Relaxed structures: In0.9375Ga0.0625As/In0.5Al0.5As on AlAs0.375Sb0.625(001)

Each layer is strained to the substrate's lattice, and an alloy is one quasirandom cell.

Bulk In0.5Al0.5As, strained in its (001) plane (In0.5Al0.5As), relaxed in r2SCAN+rVV10:
{"group": "C2", "cell": {"a": 11.954, "b": 11.954, "c": 11.502, "beta": 90.0}, "sites": [["Al", "4c", 0.1211, 0.6249, 0.8703], ["Al", "4c", 0.1214, 0.625, 0.3797], ["Al", "4c", 0.1249, 0.8712, 0.6212], ["Al", "4c", 0.125, 0.3788, 0.6197], ["As", "2a", 0, 0.2497, 0], ["As", "2a", 0, 0.7366, 0], ["As", "2b", 0, 0.2626, 0.5], ["As", "2b", 0, 0.7499, 0.5], ["As", "4c", 0.0064, 0.9938, 0.7399], ["As", "4c", 0.0065, 0.5067, 0.7398], ["As", "4c", 0.237, 0.7505, 0.7498], ["As", "4c", 0.2434, 0.4933, 0.4903], ["As", "4c", 0.2436, 0.5062, 0.9899], ["As", "4c", 0.25, 0.2501, 0.7299], ["In", "4c", 0.1249, 0.3793, 0.1296], ["In", "4c", 0.1249, 0.8707, 0.1298], ["In", "4c", 0.1293, 0.125, 0.3796], ["In", "4c", 0.1296, 0.125, 0.8704]]}

A superlattice of the two layers (12 Al, 48 As, 1 Ga and 35 In atoms), relaxed in r2SCAN:
96
Lattice="8.4527 0 0 0 8.4527 0 0 0 35.705" pbc="T T T"
In 4.237 4.245 0.819
In 8.44 4.243 0.769
In 4.239 8.433 0.776
In 8.442 8.434 0.767
As 6.343 0.001 2.333
As 2.099 4.232 2.331
As 6.353 4.225 2.35
As 2.111 8.447 2.316
In 2.11 2.109 3.89
In 6.344 2.108 3.887
In 2.109 6.344 3.878
In 6.345 6.344 3.879
As 4.239 2.113 5.446
As -0.001 6.342 5.422
As 4.228 6.34 5.415
As 8.441 2.112 5.453
In 4.25 4.245 6.983
In 8.431 4.245 6.986
In 4.25 8.434 6.982
In 8.431 8.435 6.987
As 2.114 0.001 8.489
As 2.114 4.226 8.493
As 6.34 4.325 8.585
As 6.341 8.355 8.58
In 2.111 2.11 10.028
In 6.343 2.111 10.028
In 2.111 6.342 10.027
Ga 6.342 6.343 10.027
As 8.355 6.343 11.479
As 4.325 6.35 11.466
As 0.001 2.111 11.571
As 4.227 2.102 11.558
In 4.244 4.249 13.04
In 8.434 4.25 13.075
In 4.246 8.43 13.081
In 8.434 8.43 13.085
As 2.131 4.239 14.586
As 6.32 4.228 14.618
As 2.115 8.443 14.622
As 6.339 8.451 14.655
In 2.137 2.13 16.164
In 6.318 2.129 16.176
In 2.135 6.326 16.163
In 6.317 6.324 16.176
As 8.448 2.206 17.7
As 0.003 6.247 17.681
As 4.235 2.109 17.781
As 4.222 6.343 17.762
Al 4.237 4.238 19.081
Al 8.439 4.238 19.084
Al 4.239 8.44 19.099
In 8.435 8.441 19.131
As 2.115 4.225 20.369
As 6.334 4.315 20.44
As 2.231 0.004 20.501
As 6.215 8.364 20.57
Al 6.303 6.301 21.936
In 2.157 2.156 21.987
In 6.301 2.153 21.975
In 2.154 6.299 21.979
As 8.336 6.335 23.329
As -0.001 2.11 23.463
As 4.352 6.222 23.452
As 4.233 2.219 23.586
Al 4.263 4.261 24.948
In 8.41 4.264 24.944
In 4.265 8.409 24.948
In 8.408 8.408 24.945
As 2.22 4.344 26.325
As 6.225 4.229 26.447
As 2.11 8.345 26.444
As 6.337 0 26.565
Al 6.305 2.149 27.825
In 2.152 2.153 27.815
Al 2.148 6.306 27.806
Al 6.306 6.307 27.817
As 0 6.217 29.074
As 8.345 2.229 29.193
As 4.229 6.335 29.201
As 4.341 2.115 29.318
In 8.412 8.413 30.547
Al 4.259 4.261 30.592
Al 8.417 4.263 30.577
Al 4.261 8.416 30.591
As 2.109 4.232 31.843
As 2.203 8.451 31.922
As 6.341 4.349 31.973
As 6.244 8.337 32.054
In 2.131 2.138 33.43
In 6.324 2.136 33.44
In 2.13 6.32 33.442
Al 6.324 6.322 33.478
As 4.319 6.317 34.916
As 8.362 6.338 34.878
As 0.005 2.114 34.952
As 4.223 2.132 34.992
